Relaxed surfaces of Ge2Te3 (P-31m)

Miller indices refer to the conventional cell with roughly a = 7.2 Å, c = 7.3 Å. A slab's termination, or an adsorbate's site, needn't be the most stable one. Unless it was free, the lattice is the bulk crystal's, which may come from another functional.

A (0001) slab (8 Ge and 12 Te atoms), relaxed in r2SCAN+rVV10:
20
Lattice="7.0733 0 0 -3.5367 6.1257 0 0 0 26.3233" pbc="T T F"
Te 4.771 0 7.049
Te 1.151 1.994 7.049
Te -2.386 4.132 7.049
Ge 3.537 2.042 8.043
Ge 0 4.084 8.043
Ge 3.537 2.042 10.485
Ge 0 4.084 10.485
Te 2.243 0 11.425
Te -1.121 1.942 11.425
Te 2.415 4.184 11.425
Te 4.831 0 14.898
Te 1.121 1.942 14.898
Te -2.415 4.184 14.898
Ge 3.537 2.042 15.838
Ge 0 4.084 15.838
Ge 3.537 2.042 18.281
Ge 0 4.084 18.281
Te 2.302 0 19.274
Te -1.151 1.994 19.274
Te 2.386 4.132 19.274
